Relaxed structures: R32 Ga7Te10(01-12) on Pnma LaScO3(001)

1 cell of Ga7Te10(01-12) on 3 of LaScO3(001), with [01-1-1] along [110]; the film is strained by −1.6% and −3.0% in the plane and +1.5% along its normal. The learned potential PET-MAD placed the film on the substrate, for up to three pairs of terminations. DFT then relaxed up to 6 Å on each side of the interface, with the rest of the substrate held and the rest of the film rigid, and the same atoms of each slab alone.

The interface (56 Ga, 42 La, 126 O, 42 Sc and 80 Te atoms), relaxed in r2SCAN+rVV10:
346
Lattice="5.7861 8.0829 0 -11.5723 8.0829 0 0 0 64" pbc="T T F"
O -3.761 3.919 7.298
O 2.025 3.919 7.298
O -9.545 8.209 7.302
O -3.759 8.209 7.302
O 2.027 8.209 7.302
O -3.761 12.002 7.298
O -5.676 6.065 7.742
O 0.11 6.065 7.742
O -5.676 14.148 7.742
La -3.025 6.067 8.041
La 2.761 6.067 8.041
La -3.025 14.149 8.041
La -2.737 2.028 8.115
La -8.523 10.111 8.115
La -2.737 10.111 8.115
Sc -5.586 4.091 8.199
Sc 0.2 4.091 8.199
Sc -11.372 8.038 8.2
Sc -5.585 8.038 8.2
Sc 0.201 8.038 8.2
Sc -5.586 12.174 8.199
O -0.251 2.023 8.341
O -6.038 10.106 8.341
O -0.251 10.106 8.341
O -1.665 4.442 9.307
O -7.448 7.679 9.31
O -1.662 7.679 9.31
O 4.125 7.679 9.31
O -7.451 12.524 9.307
O -1.665 12.524 9.307
O -4.664 4.363 9.934
O 1.122 4.363 9.934
O -10.447 7.756 9.931
O -4.661 7.756 9.931
O 1.125 7.756 9.931
O -4.664 12.446 9.934
O -8.9 10.105 10.411
O -3.114 10.105 10.411
O 2.673 10.105 10.411
La -6.064 6.062 10.885
La -0.278 6.062 10.885
La -6.064 14.145 10.885
La 0.252 2.023 11.035
Sc -2.869 4.045 10.97
Sc -8.655 8.081 10.97
Sc -2.868 8.081 10.97
Sc 2.918 8.081 10.97
La -5.534 10.106 11.035
La 0.252 10.106 11.035
Sc -8.655 12.128 10.97
Sc -2.869 12.128 10.97
O -8.474 6.063 11.53
O -2.688 6.063 11.53
O 3.098 6.063 11.53
O -1.193 3.58 12.144
O -6.979 8.544 12.144
O -1.192 8.544 12.144
O 4.594 8.544 12.144
O -6.979 11.663 12.144
O -1.193 11.663 12.144
O -4.073 3.614 12.645
O 1.713 3.614 12.645
O -9.86 8.51 12.645
O -4.073 8.51 12.645
O 1.713 8.51 12.645
O -4.073 11.697 12.645
O -5.598 6.062 13.238
O 0.188 6.062 13.238
O -5.598 14.145 13.238
La -2.639 2.021 13.739
La -8.425 10.104 13.739
La -2.639 10.104 13.739
Sc 0 0 13.802
Sc -5.786 4.041 13.802
Sc 0 4.041 13.802
Sc -5.786 8.083 13.802
Sc 0 8.083 13.802
Sc -5.786 12.124 13.802
La -3.147 6.062 13.864
La 2.639 6.062 13.864
La -3.147 14.145 13.864
O -0.188 2.021 14.366
O -5.974 10.104 14.366
O -0.188 10.104 14.366
O -1.713 4.469 14.958
O -7.499 7.655 14.958
O -1.713 7.655 14.958
O 4.073 7.655 14.958
O -7.499 12.552 14.958
O -1.713 12.552 14.958
O -4.606 4.469 15.481
O 1.18 4.469 15.481
O -10.392 7.656 15.481
O -4.606 7.655 15.481
O 1.18 7.655 15.481
O -4.606 12.552 15.481
O -8.867 10.104 16.074
O -3.081 10.104 16.074
O 2.705 10.104 16.074
Sc -2.893 4.041 16.638
Sc 2.893 4.041 16.638
La -6.04 6.062 16.576
La -0.254 6.062 16.576
Sc -8.679 8.083 16.638
Sc -2.893 8.083 16.638
Sc 2.893 8.083 16.638
Sc -2.893 12.124 16.638
La -6.04 14.145 16.576
La 0.254 2.021 16.7
La -5.532 10.104 16.7
La 0.254 10.104 16.7
O -8.491 6.062 17.202
O -2.705 6.062 17.202
O 3.081 6.062 17.202
O -1.18 3.614 17.794
O -6.967 8.51 17.794
O -1.18 8.51 17.794
O 4.606 8.51 17.794
O -6.966 11.697 17.794
O -1.18 11.697 17.794
O -4.073 3.614 18.317
O 1.713 3.614 18.317
O -9.86 8.51 18.317
O -4.073 8.51 18.317
O 1.713 8.51 18.317
O -4.073 11.697 18.317
O -5.598 6.062 18.91
O 0.188 6.062 18.91
O -5.598 14.145 18.91
La -2.639 2.021 19.412
La -8.425 10.104 19.412
La -2.639 10.104 19.412
Sc 0 0 19.474
Sc -5.786 4.041 19.474
Sc 0 4.041 19.474
La -3.147 6.062 19.536
La 2.639 6.062 19.536
Sc -5.786 8.083 19.474
Sc 0 8.083 19.474
Sc -5.786 12.124 19.474
La -3.147 14.145 19.536
O -0.188 2.021 20.038
O -5.974 10.104 20.038
O -0.188 10.104 20.038
O -1.713 4.469 20.631
O -7.499 7.655 20.631
O -1.713 7.655 20.631
O 4.073 7.655 20.631
O -7.499 12.552 20.631
O -1.713 12.552 20.631
O 1.184 4.448 21.147
O -10.36 7.663 21.137
O -4.585 7.653 21.135
O -4.572 12.544 21.115
O -4.601 4.431 21.156
O 1.177 7.695 21.169
O -8.858 10.106 21.785
O -3.064 10.108 21.78
O 2.736 10.089 21.797
La -6.024 6.082 22.242
La -6.046 14.126 22.217
Sc -2.877 4.019 22.311
La -0.246 6.034 22.259
Sc -8.687 8.09 22.316
Sc -2.9 8.101 22.292
Sc 2.897 8.071 22.329
La 0.294 10.117 22.339
Sc -8.679 12.1 22.312
Sc -2.897 12.152 22.285
La 0.263 2.051 22.404
La -5.523 10.134 22.413
O 2.987 6.042 22.833
O -8.446 6.068 22.825
O -2.715 6.072 22.807
O -1.064 3.827 23.299
O 4.732 8.291 23.262
O -6.859 8.358 23.339
O -6.882 11.854 23.327
O -1.127 8.48 23.419
O -1.097 11.744 23.362
O -4.022 3.663 24.035
O -4.035 8.442 24.022
O -4.07 11.736 23.958
O 1.677 3.683 24.087
O 1.779 8.375 24.131
O -9.834 8.555 24.065
O -5.465 14.169 24.553
O -5.515 6.055 24.796
O 0.037 6.076 24.796
Sc 5.679 8.079 24.953
Sc -0.267 3.951 25.149
La 2.53 5.897 25.093
La -3.042 6.037 25.078
Sc -5.884 8.137 25.074
Sc -0.095 8.167 25.074
La -2.729 10.224 25.096
Sc -0.12 12.094 25.077
Sc -5.875 12.19 25.103
La -8.72 6.134 25.192
La -8.382 10.131 25.317
O -0.485 1.958 25.378
O -5.9 10.145 25.36
La 2.851 10.131 25.486
O 0.098 10.123 25.569
O -7.703 12.323 25.942
O -1.903 12.292 25.932
O -2.093 4.173 26.022
O -7.64 7.993 26.037
O 4.013 7.508 26.145
O -1.979 8.018 26.093
Ga 4.691 6.683 27.642
Te -4.681 13.557 27.827
Ga -1.88 8.147 27.931
Ga 0.711 4.699 28.086
Te 0.632 7.504 28.276
Te -3.601 6.289 28.643
Te -2.495 10.563 28.595
Te 3.325 4.787 28.94
Te 4.088 8.843 29.203
Te -7.446 5.891 29.728
Ga -5.458 7.49 29.829
Te -9.271 9.42 29.879
Te 1.421 11.033 30.32
Te -0.574 4.433 30.539
Ga 3.918 6.639 30.659
Ga 0.634 8.63 30.697
Ga -0.017 1.896 30.867
Ga -3.028 9.937 31.008
Ga -9.253 7.22 31.178
Te -5.627 9.599 31.291
Ga -6.077 4.432 31.522
Te -5.505 13.847 31.825
Te -1.595 7.953 31.976
Te 2.161 7.359 32.433
Ga 0.914 5.043 32.618
Te -8.466 11.641 32.766
Te -2.415 11.733 32.876
Te -4.523 5.898 33.147
Te -0.616 1.268 33.343
Ga -5.854 8.146 33.599
Te -8.413 7.443 33.743
Ga -9.747 9.687 34.007
Ga -1.146 9.676 33.986
Te -0.684 5.403 34.629
Te 1.296 10.048 34.624
Ga -7.818 12.335 35.239
Ga -4.968 4.386 35.266
Te -5.241 11.88 35.493
Ga -5.022 9.243 35.642
Te 3.276 6.664 35.906
Te -2.453 8.751 36.094
Te -1.548 12.94 36.394
Te -9.277 10.517 36.495
Ga 0.132 3.94 36.595
Te -1.547 1.957 37.101
Te -3.505 5.349 37.276
Te -10.11 7.085 37.675
Ga -1.61 10.671 37.732
Te -6.29 8.603 37.916
Ga -5.152 12.77 37.998
Ga -5.875 6.036 38.277
Ga 2.807 6.02 38.34
Ga -3.398 3.083 38.609
Te 0.231 5.585 38.693
Ga -0.213 0.516 38.885
Te 0.386 9.602 38.945
Te -7.314 12.104 39.347
Te -3.433 11.449 39.505
Ga -4.778 9.233 40.023
Te -2.631 7.694 40.122
Te 3.452 7.781 40.223
Te 1.323 1.94 40.518
Te -6.342 5.393 40.714
Ga -0.008 4.189 40.97
Te -2.567 3.485 41.114
Ga -3.901 5.73 41.378
Ga -6.872 13.801 41.357
Te -6.41 9.529 42
Te -4.43 14.174 41.995
Ga -1.972 8.378 42.611
Ga -10.694 8.511 42.637
Te 0.606 7.922 42.864
Ga 0.824 5.286 43.013
Te -2.45 10.789 43.277
Te 3.393 4.793 43.466
Te 4.298 8.982 43.765
Te -3.431 6.559 43.866
Ga -5.594 8.065 43.966
Te -7.273 6.082 44.472
Te -9.231 9.475 44.647
Te -4.264 3.127 45.046
Ga 4.237 6.713 45.103
Te -0.444 4.645 45.288
Ga 0.694 8.813 45.369
Ga -0.028 2.078 45.649
Ga -2.919 10.145 45.712
Ga -9.124 7.208 45.98
Te -5.495 9.711 46.064
Ga -5.939 4.641 46.256
Te -5.34 13.727 46.316
Te -1.468 8.147 46.718
Te 2.413 7.492 46.876
Ga 1.069 5.275 47.394
Te -8.357 11.82 47.493
Te -2.274 11.906 47.594
Te -4.403 6.065 47.889
Te -0.496 1.436 48.085
Ga -5.734 8.314 48.342
Te -8.293 7.61 48.485
Ga -1.026 9.843 48.728
Ga -9.627 9.855 48.749
Te -0.564 5.571 49.371
Te 1.416 10.216 49.367
Ga -4.848 4.553 50.008
Ga -7.698 12.503 49.982
Te -5.121 12.048 50.236
Ga -4.902 9.411 50.385
Te 3.396 6.832 50.648
Te -2.333 8.919 50.837
Te -1.428 13.108 51.136
Te -9.133 10.649 51.222
Ga 0.295 4.1 51.303
Te -1.287 2.084 51.959
Te -3.369 5.471 52.027
Ga -1.5 10.836 52.508
Te -9.958 7.233 52.612
Te -6.096 8.797 52.69
Ga -5.113 12.939 52.752
Ga -5.751 6.237 52.983
Ga 3.05 6.278 53.168
Ga -3.291 3.134 53.293
Te 0.383 5.865 53.311
Te 0.485 9.701 53.689
Ga -0.06 0.603 53.938
Te -7.317 12.131 53.861
Te -3.34 11.673 54.291
Ga -4.529 9.362 54.841
Ga -0.026 3.905 54.935
Te 3.572 7.902 55.094
Te -2.341 8.004 55.221
Te -6.173 5.605 55.45
Te -10.056 10.112 55.498
Ga -3.661 5.924 55.588
Te -2.458 3.622 55.852
Ga -5.83 12.117 56.289
Te -6.15 9.477 56.805

The strained slab of R32 Ga7Te10(01-12) alone (56 Ga and 80 Te atoms), relaxed in r2SCAN+rVV10:
136
Lattice="5.7861 8.0829 0 -11.5723 8.0829 0 0 0 43.2" pbc="T T F"
Te -4.36 14.182 6.615
Te 0.471 7.821 7.937
Ga -10.732 7.917 8.033
Te 3.355 4.749 8.204
Te -3.625 6.297 8.289
Ga -2.072 8.287 8.298
Te -2.814 10.705 8.344
Te 4.264 8.86 8.76
Ga 1.059 5.46 8.888
Te -7.444 5.896 9.53
Ga -5.405 7.425 9.689
Te -9.31 9.387 9.74
Ga 4.122 6.49 9.99
Te -4.374 3.059 10.103
Te -0.683 4.489 10.503
Ga 0.625 8.763 10.507
Ga -0.134 1.891 10.737
Ga -3.045 10.128 10.848
Ga -9.23 7.124 11.097
Te -5.617 9.561 11.119
Te -5.435 13.585 11.277
Ga -6.075 4.502 11.387
Te -1.602 8.059 11.738
Te 2.334 7.285 11.849
Ga 0.965 5.107 12.555
Te -8.45 11.668 12.588
Te -2.41 11.82 12.76
Te -4.524 5.943 12.997
Te -0.617 1.313 13.193
Ga -5.855 8.191 13.45
Te -8.414 7.488 13.593
Ga -1.147 9.721 13.836
Ga -9.748 9.733 13.857
Te -0.685 5.449 14.48
Te 1.295 10.093 14.475
Ga -4.969 4.431 15.116
Ga -7.819 12.38 15.09
Te -5.242 11.925 15.344
Ga -5.023 9.288 15.492
Te 3.275 6.709 15.757
Te -2.454 8.796 15.945
Te -1.549 12.985 16.244
Te -9.278 10.562 16.346
Ga 0.131 3.985 16.445
Te -1.548 2.002 16.952
Te -3.506 5.394 17.127
Te -10.111 7.13 17.525
Ga -1.611 10.716 17.582
Te -6.291 8.648 17.767
Ga -5.153 12.815 17.848
Ga -5.876 6.081 18.128
Ga 2.806 6.065 18.191
Ga -3.399 3.128 18.459
Te 0.23 5.631 18.543
Ga -0.214 0.561 18.735
Te 0.385 9.647 18.795
Te -7.315 12.15 19.197
Te -3.435 11.495 19.355
Ga -4.779 9.278 19.873
Te -2.632 7.74 19.973
Te 3.451 7.826 20.073
Te 1.322 1.985 20.368
Te -6.343 5.439 20.564
Ga -0.009 4.234 20.821
Te -2.568 3.53 20.964
Ga -3.902 5.775 21.228
Ga -6.873 13.846 21.207
Te -4.431 14.219 21.846
Te -6.411 9.574 21.851
Ga -1.973 8.423 22.461
Ga -10.695 8.556 22.487
Te 0.604 7.968 22.715
Ga 0.823 5.331 22.864
Te -2.451 10.835 23.128
Te 3.392 4.838 23.316
Te 4.297 9.027 23.616
Te -3.432 6.604 23.717
Ga -5.595 8.11 23.816
Te -7.274 6.127 24.323
Te -9.232 9.52 24.498
Te -4.265 3.172 24.896
Ga 4.235 6.759 24.953
Te -0.445 4.691 25.138
Ga 0.693 8.858 25.219
Ga -0.029 2.123 25.499
Ga -2.92 10.191 25.562
Ga -9.125 7.254 25.83
Te -5.496 9.756 25.914
Ga -5.94 4.687 26.106
Te -5.341 13.773 26.167
Te -1.469 8.192 26.569
Te 2.412 7.537 26.726
Ga 1.068 5.32 27.245
Te -8.358 11.865 27.344
Te -2.275 11.951 27.445
Te -4.404 6.111 27.739
Te -0.497 1.481 27.936
Ga -5.735 8.359 28.192
Te -8.294 7.655 28.335
Ga -9.628 9.9 28.6
Ga -1.027 9.889 28.578
Te -0.565 5.616 29.222
Te 1.415 10.261 29.217
Ga -7.699 12.548 29.832
Ga -4.849 4.598 29.859
Te -5.122 12.093 30.086
Ga -4.903 9.456 30.235
Te 3.395 6.877 30.499
Te -2.334 8.964 30.687
Te -7.215 5.07 30.987
Te -9.134 10.694 31.072
Ga 0.294 4.145 31.153
Te -1.288 2.13 31.81
Te -3.37 5.516 31.878
Ga -1.501 10.882 32.359
Te -9.959 7.278 32.463
Te -6.098 8.842 32.54
Ga -5.114 12.984 32.603
Ga -5.752 6.282 32.833
Ga 3.049 6.323 33.018
Ga -3.292 3.179 33.144
Te 0.382 5.91 33.162
Te 0.484 9.746 33.539
Te -7.318 12.176 33.712
Ga -0.061 0.648 33.789
Te -3.341 11.718 34.142
Ga -4.531 9.407 34.692
Ga -0.028 3.95 34.785
Te 3.571 7.947 34.944
Te -2.342 8.049 35.071
Te -6.174 5.65 35.3
Te -10.058 10.157 35.348
Ga -3.662 5.969 35.439
Te -2.459 3.667 35.702
Ga -5.831 12.163 36.139
Te -6.151 9.523 36.656

The interface (56 Ga, 42 La, 126 O, 42 Sc and 80 Te atoms), relaxed in r2SCAN+rVV10:
346
Lattice="5.7861 8.0829 0 -11.5723 8.0829 0 0 0 64" pbc="T T F"
O -3.809 3.937 7.349
O 1.977 3.937 7.349
O -7.937 8.166 7.281
O -2.151 8.166 7.281
O 3.635 8.166 7.281
O -3.809 12.02 7.349
O -5.54 6.12 7.791
O 0.246 6.12 7.791
O -5.54 14.203 7.791
La -2.75 2.162 8.24
La -3.096 6.165 8.191
La 2.69 6.165 8.191
Sc -6.123 8.001 8.239
Sc -0.337 8.001 8.239
Sc 5.449 8.001 8.239
La -8.536 10.245 8.24
La -2.75 10.245 8.24
La -3.096 14.248 8.191
Sc -5.595 4.121 8.266
Sc 0.191 4.121 8.266
Sc -5.595 12.204 8.266
O -0.193 2.027 8.521
O -5.979 10.11 8.521
O -0.193 10.11 8.521
O -1.712 4.418 9.315
O -7.499 12.501 9.315
O -1.712 12.501 9.315
O -7.289 7.495 9.724
O -1.502 7.495 9.724
O 4.284 7.495 9.724
O -10.257 7.734 9.765
O -4.471 7.734 9.765
O 1.315 7.734 9.765
O -4.676 4.314 10.023
O 1.11 4.314 10.023
O -4.676 12.397 10.023
O -8.846 10.104 10.55
O -3.06 10.104 10.55
O 2.726 10.104 10.55
La -5.962 6.053 11.026
La -0.176 6.052 11.026
La -5.962 14.135 11.026
La 0.249 2.026 11.104
Sc -2.858 4.052 11.088
Sc -8.673 8.072 11.109
Sc -2.887 8.072 11.109
Sc 2.899 8.072 11.109
La -5.537 10.109 11.104
La 0.249 10.109 11.104
Sc -8.645 12.135 11.088
Sc -2.858 12.135 11.088
O -8.525 6.041 11.671
O -2.739 6.041 11.671
O 3.048 6.041 11.671
O -1.159 3.619 12.218
O -6.945 11.702 12.218
O -1.159 11.702 12.218
O -6.984 8.579 12.298
O -1.198 8.579 12.298
O 4.588 8.579 12.298
O -4.073 3.614 12.761
O 1.713 3.614 12.761
O -9.86 8.51 12.761
O -4.073 8.51 12.761
O 1.713 8.51 12.761
O -4.073 11.697 12.761
O -5.598 6.062 13.354
O 0.188 6.062 13.354
O -5.598 14.145 13.354
Sc 0 0 13.918
La -2.639 2.021 13.856
Sc -5.786 4.041 13.918
Sc 0 4.041 13.918
Sc -5.786 8.083 13.918
Sc 0 8.083 13.918
La -8.425 10.104 13.856
La -2.639 10.104 13.856
Sc -5.786 12.124 13.918
La -3.147 6.062 13.98
La 2.639 6.062 13.98
La -3.147 14.145 13.98
O -0.188 2.021 14.482
O -5.974 10.104 14.482
O -0.188 10.104 14.482
O -1.713 4.469 15.075
O -7.499 7.655 15.075
O -1.713 7.655 15.075
O 4.073 7.655 15.075
O -7.499 12.552 15.075
O -1.713 12.552 15.075
O -4.606 4.469 15.597
O 1.18 4.469 15.597
O -10.392 7.656 15.597
O -4.606 7.655 15.597
O 1.18 7.655 15.597
O -4.606 12.552 15.597
O -8.867 10.104 16.19
O -3.081 10.104 16.19
O 2.705 10.104 16.19
La -6.04 6.062 16.692
La -0.254 6.062 16.692
La -6.04 14.145 16.692
La 0.254 2.021 16.816
Sc -2.893 4.041 16.754
Sc 2.893 4.041 16.754
Sc -8.679 8.083 16.754
Sc -2.893 8.083 16.754
Sc 2.893 8.083 16.754
La -5.532 10.104 16.816
La 0.254 10.104 16.816
Sc -2.893 12.124 16.754
O -8.491 6.062 17.318
O -2.705 6.062 17.318
O 3.081 6.062 17.318
O -1.18 3.614 17.911
O -6.967 8.51 17.911
O -1.18 8.51 17.911
O 4.606 8.51 17.911
O -6.966 11.697 17.911
O -1.18 11.697 17.911
O -4.073 3.614 18.433
O 1.713 3.614 18.433
O -9.86 8.51 18.433
O -4.073 8.51 18.433
O 1.713 8.51 18.433
O -4.073 11.697 18.433
O -5.598 6.062 19.026
O 0.188 6.062 19.026
O -5.598 14.145 19.026
La -2.639 2.021 19.528
La -8.425 10.104 19.528
La -2.639 10.104 19.528
Sc 0 0 19.59
Sc -5.786 4.041 19.59
Sc 0 4.041 19.59
Sc -5.786 8.083 19.59
Sc 0 8.083 19.59
Sc -5.786 12.124 19.59
La -3.147 6.062 19.652
La 2.639 6.062 19.652
La -3.147 14.145 19.652
O -0.188 2.021 20.154
O -5.974 10.104 20.154
O -0.188 10.104 20.154
O -1.713 4.469 20.747
O -7.499 7.655 20.747
O -1.713 7.655 20.747
O 4.073 7.655 20.747
O -7.499 12.552 20.747
O -1.713 12.552 20.747
O -10.374 7.609 21.196
O -4.567 7.585 21.181
O 1.205 7.602 21.195
O -4.622 4.418 21.325
O 1.131 4.426 21.328
O -4.616 12.5 21.278
O -8.789 10.14 21.866
O -2.955 10.122 21.876
O 2.795 10.126 21.901
Sc -2.918 4.031 22.438
Sc 2.871 4.04 22.441
La -6.066 6.081 22.378
La -0.195 6.1 22.425
Sc -8.738 8.103 22.401
Sc -2.911 8.099 22.381
Sc 2.876 8.076 22.412
Sc -2.913 12.137 22.419
La -6.029 14.112 22.362
La 0.137 2.083 22.482
La -5.616 10.136 22.497
La 0.124 10.111 22.488
O -2.671 6.05 22.943
O -8.55 6.067 22.934
O 2.988 6.06 22.973
O -6.873 11.886 23.438
O -1.079 11.877 23.48
O -4.317 8.604 23.737
O 1.433 8.6 23.744
O -1.219 3.643 23.765
O -7.151 8.344 23.75
O -1.375 8.401 23.798
O -10.147 8.753 23.77
O 4.407 8.475 23.863
O 1.599 3.621 24.236
O -4.029 11.715 24.172
O -3.946 3.79 24.32
O -5.438 14.134 24.66
O -5.527 6.083 24.794
O 0.055 6.032 24.893
La -2.967 5.999 25.201
Sc -11.302 8.048 25.25
Sc -5.579 8.156 25.167
La -2.635 10.152 25.248
Sc -5.942 12.078 25.237
Sc -0.11 12.134 25.248
Sc 0.205 8.159 25.292
La 2.94 9.935 25.272
La -8.484 10.011 25.32
La -2.995 14.054 25.301
Sc -0.114 4.018 25.357
La 2.739 5.953 25.367
O -6.045 10.066 25.5
O -0.093 10.136 25.529
O -7.734 12.163 26.035
O -3.706 8.12 26.144
O -1.898 12.261 26.114
O -0.424 1.836 26.213
O -9.444 8.033 26.164
O 1.995 8.012 26.186
O -1.764 4.498 26.645
Te -6.507 14.592 27.683
Ga -0.728 0.968 27.885
Ga -3.857 8.312 28.001
Te -5.591 6.435 28.193
Te -1.248 7.856 28.186
Te 1.429 4.744 28.307
Ga -1.136 5.182 28.275
Te -4.485 10.78 28.457
Te 2.497 9.283 28.845
Te -3.38 14.251 29.645
Ga 2.483 6.746 29.765
Te 0.571 1.673 30.028
Te -0.443 11.305 30.125
Ga -6.893 7.348 30.305
Te -2.452 4.736 30.511
Ga -1.083 8.926 30.727
Ga -1.92 2.189 30.86
Ga -4.793 10.279 30.966
Ga -5.247 15.418 31.13
Te -7.367 9.803 31.202
Te -7.322 13.903 31.445
Ga -2.108 12.738 31.46
Te 0.71 7.472 31.871
Te -3.356 8.236 31.866
Ga -0.798 5.401 32.555
Te 1.341 3.832 32.687
Te -4.205 12.019 32.851
Te -6.299 6.161 33.064
Te 3.395 9.614 33.26
Ga -7.629 8.41 33.516
Te -10.189 7.706 33.66
Ga 0.05 1.868 33.924
Ga -2.921 9.939 33.903
Te -2.459 5.667 34.546
Te -0.479 10.312 34.541
Ga 1.979 4.516 35.156
Ga -0.957 12.732 35.183
Te -7.016 12.144 35.41
Ga -6.798 9.507 35.559
Te 1.501 6.928 35.823
Te -4.228 9.014 36.012
Te -3.323 13.204 36.311
Te 0.52 2.697 36.412
Ga -1.643 4.204 36.512
Te 2.464 10.303 37.018
Te -5.28 5.613 37.193
Ga -3.385 10.935 37.649
Te -6.099 15.431 37.592
Te -8.065 8.867 37.834
Ga -6.927 13.034 37.915
Ga -7.65 6.3 38.194
Ga 1.032 6.284 38.258
Ga 0.613 11.43 38.526
Te -1.544 5.849 38.61
Ga 3.798 8.863 38.802
Te -1.389 9.866 38.862
Te 2.483 4.285 39.264
Te -5.209 11.713 39.422
Ga -6.553 9.496 39.94
Te -4.406 7.958 40.039
Te 1.677 8.044 40.14
Te -0.453 2.204 40.435
Te -2.331 13.74 40.631
Ga -1.783 4.452 40.887
Te -4.342 3.749 41.031
Ga -5.676 5.993 41.295
Ga 2.925 5.982 41.274
Te -8.185 9.792 41.917
Te -6.206 14.437 41.913
Ga -3.747 8.641 42.528
Ga -0.897 0.692 42.554
Te -1.17 8.186 42.782
Ga -0.951 5.549 42.93
Te -4.226 11.053 43.194
Te 1.618 5.057 43.383
Te 2.523 9.246 43.682
Te -5.206 6.823 43.783
Ga -7.369 8.329 43.883
Te -9.048 6.346 44.39
Te 0.566 1.655 44.565
Ga 2.461 6.977 45.02
Te -0.253 11.473 44.963
Te -2.219 4.909 45.205
Ga -1.081 9.076 45.286
Ga -1.804 2.342 45.566
Ga -4.694 10.409 45.629
Ga -5.113 15.555 45.897
Te -7.27 9.974 45.981
Ga -1.928 12.988 46.173
Te -7.115 13.991 46.233
Te -3.243 8.41 46.635
Te 0.637 7.755 46.793
Ga -0.707 5.539 47.311
Te 1.44 4 47.411
Te -4.049 12.17 47.511
Te -6.179 6.329 47.806
Te -2.271 1.699 48.002
Ga -7.509 8.578 48.259
Te -10.069 7.874 48.402
Ga -2.801 10.107 48.645
Ga 0.17 2.036 48.666
Te -2.339 5.835 49.289
Te -0.359 10.48 49.284
Ga 2.099 4.684 49.899
Ga -6.623 4.817 49.925
Te -6.896 12.311 50.153
Ga -6.678 9.675 50.302
Te 1.62 7.095 50.566
Te -4.108 9.182 50.754
Te 0.664 2.829 51.139
Te -3.203 13.371 51.053
Ga -1.48 4.364 51.22
Te -3.062 2.348 51.876
Te -5.144 5.735 51.944
Ga -3.276 11.1 52.425
Te -5.947 15.579 52.529
Te -7.872 9.061 52.607
Ga -6.888 13.203 52.669
Ga -7.526 6.501 52.9
Ga 1.275 6.541 53.085
Te -1.392 6.129 53.228
Ga 0.72 11.48 53.211
Te -1.29 9.965 53.606
Te 2.48 4.311 53.778
Ga 3.951 8.95 53.855
Te -5.115 11.937 54.208
Ga -6.305 9.626 54.758
Ga -1.802 4.168 54.852
Te 1.797 8.166 55.011
Te -4.116 8.268 55.138
Te -0.26 2.293 55.415
Te -7.949 5.869 55.367
Ga -5.436 6.188 55.505
Te -4.233 3.886 55.769
Ga -7.605 12.381 56.206
Te -7.926 9.741 56.722
